Relaxed structures from a DFT study of the reaction Me* + H* → CH4 (ligand's removal by adsorbed hydrogen; following CH4 → Me* + H*) on bare Mo(110)

They can include metastable forms and reference structures, such as a clean host or a free molecule. Learned potentials proposed many of the starting structures, and made any amorphous part.

A slab (CH4Mo64), relaxed in r2SCAN+rVV10 with the first 32 atoms held:
69
Lattice="10.8912 0 0 -3.6304 10.2683 0 0 0 22.5" pbc="T T F"
Mo 0.908 1.284 6
Mo 3.63 1.284 6
Mo 6.353 1.284 6
Mo 9.076 1.284 6
Mo 0 3.851 6
Mo 2.723 3.851 6
Mo 5.446 3.851 6
Mo 8.168 3.851 6
Mo -0.908 6.418 6
Mo 1.815 6.418 6
Mo 4.538 6.418 6
Mo 7.261 6.418 6
Mo -1.815 8.985 6
Mo 0.908 8.985 6
Mo 3.63 8.985 6
Mo 6.353 8.985 6
Mo 0 0 8.223
Mo 2.723 0 8.223
Mo 5.446 0 8.223
Mo 8.168 0 8.223
Mo -0.908 2.567 8.223
Mo 1.815 2.567 8.223
Mo 4.538 2.567 8.223
Mo 7.261 2.567 8.223
Mo -1.815 5.134 8.223
Mo 0.908 5.134 8.223
Mo 3.63 5.134 8.223
Mo 6.353 5.134 8.223
Mo -2.723 7.701 8.223
Mo 0 7.701 8.223
Mo 2.723 7.701 8.223
Mo 5.446 7.701 8.223
Mo 0.897 1.278 10.444
Mo 6.355 1.285 10.449
Mo -0.912 6.419 10.448
Mo 4.539 6.433 10.442
Mo 3.626 1.291 10.461
Mo 9.078 1.28 10.457
Mo 0.005 3.844 10.455
Mo 2.725 3.848 10.457
Mo 8.164 3.849 10.452
Mo 5.434 3.856 10.458
Mo 1.818 6.419 10.459
Mo 7.258 6.416 10.456
Mo -1.812 8.986 10.455
Mo 0.911 8.986 10.45
Mo 3.635 8.977 10.45
Mo 6.356 8.982 10.459
Mo 5.433 0.009 12.577
Mo 4.564 2.548 12.625
Mo -0.876 2.561 12.609
Mo 1.82 2.592 12.628
Mo 7.237 2.587 12.595
Mo 3.598 5.119 12.622
Mo 6.363 5.129 12.579
Mo 9.062 5.138 12.59
Mo 0.837 5.173 12.571
Mo 0.003 7.704 12.594
Mo 2.732 7.683 12.586
Mo 5.439 7.703 12.592
Mo 8.168 7.698 12.591
Mo -3.59 10.257 12.583
Mo -0.891 10.258 12.585
Mo 4.557 10.262 12.601
H 8.537 1.669 13.693
C 3.336 3.416 14.344
H 2.364 3.025 14.738
H 3.38 4.468 14.727
H 4.109 2.877 14.926

A slab (CH4Mo64), relaxed in r2SCAN+rVV10 with the first 32 atoms held:
69
Lattice="10.8912 0 0 -3.6304 10.2683 0 0 0 22.5" pbc="T T F"
Mo 0.908 1.284 6
Mo 3.63 1.284 6
Mo 6.353 1.284 6
Mo 9.076 1.284 6
Mo 0 3.851 6
Mo 2.723 3.851 6
Mo 5.446 3.851 6
Mo 8.168 3.851 6
Mo -0.908 6.418 6
Mo 1.815 6.418 6
Mo 4.538 6.418 6
Mo 7.261 6.418 6
Mo -1.815 8.985 6
Mo 0.908 8.985 6
Mo 3.63 8.985 6
Mo 6.353 8.985 6
Mo 0 0 8.223
Mo 2.723 0 8.223
Mo 5.446 0 8.223
Mo 8.168 0 8.223
Mo -0.908 2.567 8.223
Mo 1.815 2.567 8.223
Mo 4.538 2.567 8.223
Mo 7.261 2.567 8.223
Mo -1.815 5.134 8.223
Mo 0.908 5.134 8.223
Mo 3.63 5.134 8.223
Mo 6.353 5.134 8.223
Mo -2.723 7.701 8.223
Mo 0 7.701 8.223
Mo 2.723 7.701 8.223
Mo 5.446 7.701 8.223
Mo 0.894 1.277 10.441
Mo 8.166 3.854 10.447
Mo -0.91 6.42 10.448
Mo 4.54 6.432 10.441
Mo 0.903 8.986 10.447
Mo 3.622 1.289 10.461
Mo 6.353 1.283 10.45
Mo 9.078 1.28 10.457
Mo -0.001 3.846 10.457
Mo 2.725 3.85 10.457
Mo 5.438 3.856 10.461
Mo 1.819 6.42 10.457
Mo 7.26 6.416 10.457
Mo -1.814 8.986 10.457
Mo 3.635 8.984 10.457
Mo 6.358 8.982 10.453
Mo 0.003 0.011 12.588
Mo 5.424 0.02 12.603
Mo -0.88 2.569 12.585
Mo 1.815 2.6 12.626
Mo 4.537 2.568 12.62
Mo 7.235 2.581 12.604
Mo 3.599 5.123 12.626
Mo 6.36 5.121 12.584
Mo 9.064 5.128 12.589
Mo 0.835 5.185 12.578
Mo 0.002 7.714 12.59
Mo 2.73 7.674 12.585
Mo 5.436 7.695 12.588
Mo 8.163 7.705 12.586
Mo -0.892 10.266 12.584
Mo 4.56 10.253 12.593
H 6.897 0.899 13.695
C 3.319 3.43 14.347
H 2.34 3.04 14.73
H 3.36 4.483 14.729
H 4.082 2.89 14.94

A slab (CH4Mo64), relaxed in r2SCAN+rVV10 with the first 32 atoms held:
69
Lattice="10.8912 0 0 -3.6304 10.2683 0 0 0 22.5" pbc="T T F"
Mo 0.908 1.284 6
Mo 3.63 1.284 6
Mo 6.353 1.284 6
Mo 9.076 1.284 6
Mo 0 3.851 6
Mo 2.723 3.851 6
Mo 5.446 3.851 6
Mo 8.168 3.851 6
Mo -0.908 6.418 6
Mo 1.815 6.418 6
Mo 4.538 6.418 6
Mo 7.261 6.418 6
Mo -1.815 8.985 6
Mo 0.908 8.985 6
Mo 3.63 8.985 6
Mo 6.353 8.985 6
Mo 0 0 8.223
Mo 2.723 0 8.223
Mo 5.446 0 8.223
Mo 8.168 0 8.223
Mo -0.908 2.567 8.223
Mo 1.815 2.567 8.223
Mo 4.538 2.567 8.223
Mo 7.261 2.567 8.223
Mo -1.815 5.134 8.223
Mo 0.908 5.134 8.223
Mo 3.63 5.134 8.223
Mo 6.353 5.134 8.223
Mo -2.723 7.701 8.223
Mo 0 7.701 8.223
Mo 2.723 7.701 8.223
Mo 5.446 7.701 8.223
Mo 8.183 3.855 10.446
Mo 1.81 6.421 10.448
Mo 0.905 8.969 10.441
Mo 6.357 8.981 10.447
Mo 0.909 1.285 10.45
Mo 3.64 1.276 10.461
Mo 6.351 1.283 10.456
Mo 9.077 1.287 10.455
Mo 5.451 3.843 10.468
Mo -0.002 3.853 10.454
Mo 2.72 3.854 10.45
Mo -0.908 6.417 10.459
Mo 4.534 6.416 10.452
Mo 7.268 6.418 10.45
Mo -1.815 8.987 10.458
Mo 3.625 8.982 10.454
Mo 2.716 0.013 12.579
Mo 5.473 0.027 12.625
Mo 7.281 2.509 12.624
Mo 1.818 2.566 12.58
Mo 9.965 2.557 12.593
Mo 0.911 5.133 12.582
Mo 3.611 5.147 12.592
Mo 6.368 5.135 12.595
Mo 9.066 5.117 12.594
Mo -2.716 7.688 12.582
Mo 0.01 7.712 12.586
Mo 2.726 7.72 12.586
Mo 5.44 7.701 12.587
Mo 4.607 10.215 12.576
Mo -3.622 10.265 12.595
Mo 4.525 2.564 12.651
H 4.903 4.285 13.7
C 5.766 1.675 14.358
H 5.757 0.618 14.73
H 6.748 2.082 14.719
H 5.012 2.191 14.979

A slab (CH4Mo64), relaxed in r2SCAN+rVV10 with the first 32 atoms held:
69
Lattice="10.8912 0 0 -3.6304 10.2683 0 0 0 22.5" pbc="T T F"
Mo 0.908 1.284 6
Mo 3.63 1.284 6
Mo 6.353 1.284 6
Mo 9.076 1.284 6
Mo 0 3.851 6
Mo 2.723 3.851 6
Mo 5.446 3.851 6
Mo 8.168 3.851 6
Mo -0.908 6.418 6
Mo 1.815 6.418 6
Mo 4.538 6.418 6
Mo 7.261 6.418 6
Mo -1.815 8.985 6
Mo 0.908 8.985 6
Mo 3.63 8.985 6
Mo 6.353 8.985 6
Mo 0 0 8.223
Mo 2.723 0 8.223
Mo 5.446 0 8.223
Mo 8.168 0 8.223
Mo -0.908 2.567 8.223
Mo 1.815 2.567 8.223
Mo 4.538 2.567 8.223
Mo 7.261 2.567 8.223
Mo -1.815 5.134 8.223
Mo 0.908 5.134 8.223
Mo 3.63 5.134 8.223
Mo 6.353 5.134 8.223
Mo -2.723 7.701 8.223
Mo 0 7.701 8.223
Mo 2.723 7.701 8.223
Mo 5.446 7.701 8.223
Mo 3.632 1.268 10.446
Mo 9.08 1.282 10.445
Mo -0.003 3.857 10.443
Mo 1.811 6.419 10.447
Mo 7.275 6.423 10.444
Mo 3.63 8.983 10.447
Mo 0.907 1.287 10.459
Mo 6.35 1.281 10.458
Mo 2.728 3.847 10.467
Mo 5.447 3.85 10.455
Mo 8.169 3.855 10.454
Mo -0.909 6.42 10.452
Mo 4.545 6.411 10.464
Mo -1.813 8.982 10.456
Mo 0.907 8.982 10.451
Mo 6.353 8.983 10.457
Mo 0.002 0.002 12.582
Mo 2.752 0.001 12.606
Mo 5.478 0.003 12.583
Mo 7.324 2.515 12.578
Mo -0.908 2.57 12.593
Mo 1.779 2.588 12.582
Mo 0.911 5.13 12.585
Mo 6.346 5.09 12.619
Mo 9.053 5.127 12.587
Mo 3.595 5.159 12.619
Mo -2.718 7.697 12.584
Mo 0.006 7.709 12.583
Mo 2.735 7.695 12.586
Mo 5.44 7.707 12.577
Mo 4.549 10.262 12.597
Mo 4.584 2.577 12.661
H 3.096 1.686 13.68
C 4.849 4.318 14.343
H 5.806 4.749 14.734
H 4.832 3.282 14.762
H 4.053 4.858 14.895

A slab (CH4Mo64), relaxed in r2SCAN+rVV10 with the first 32 atoms held:
69
Lattice="10.8912 0 0 -3.6304 10.2683 0 0 0 25" pbc="T T F"
Mo 0.908 1.284 6
Mo 3.63 1.284 6
Mo 6.353 1.284 6
Mo 9.076 1.284 6
Mo 0 3.851 6
Mo 2.723 3.851 6
Mo 5.446 3.851 6
Mo 8.168 3.851 6
Mo -0.908 6.418 6
Mo 1.815 6.418 6
Mo 4.538 6.418 6
Mo 7.261 6.418 6
Mo -1.815 8.985 6
Mo 0.908 8.985 6
Mo 3.63 8.985 6
Mo 6.353 8.985 6
Mo 0 0 8.223
Mo 2.723 0 8.223
Mo 5.446 0 8.223
Mo 8.168 0 8.223
Mo -0.908 2.567 8.223
Mo 1.815 2.567 8.223
Mo 4.538 2.567 8.223
Mo 7.261 2.567 8.223
Mo -1.815 5.134 8.223
Mo 0.908 5.134 8.223
Mo 3.63 5.134 8.223
Mo 6.353 5.134 8.223
Mo -2.723 7.701 8.223
Mo 0 7.701 8.223
Mo 2.723 7.701 8.223
Mo 5.446 7.701 8.223
Mo 3.632 1.268 10.447
Mo 9.08 1.282 10.445
Mo -0.003 3.857 10.443
Mo 1.812 6.419 10.447
Mo 7.275 6.423 10.444
Mo 3.63 8.983 10.447
Mo 0.907 1.287 10.459
Mo 6.35 1.281 10.458
Mo 2.728 3.848 10.467
Mo 5.447 3.85 10.456
Mo 8.169 3.855 10.455
Mo -0.909 6.42 10.453
Mo 4.545 6.41 10.464
Mo -1.813 8.982 10.457
Mo 0.907 8.982 10.452
Mo 6.353 8.983 10.457
Mo 0.001 0.002 12.582
Mo 2.752 0.001 12.606
Mo 5.478 0.002 12.584
Mo 7.324 2.515 12.578
Mo -0.908 2.57 12.593
Mo 1.779 2.588 12.582
Mo 0.911 5.13 12.586
Mo 6.346 5.091 12.619
Mo 9.053 5.127 12.587
Mo 3.595 5.159 12.62
Mo -2.718 7.697 12.584
Mo 0.007 7.708 12.584
Mo 2.735 7.695 12.586
Mo 5.44 7.707 12.577
Mo 4.549 10.262 12.598
Mo 4.584 2.577 12.661
H 3.095 1.686 13.68
C 4.849 4.317 14.343
H 5.805 4.749 14.735
H 4.831 3.281 14.761
H 4.054 4.857 14.897
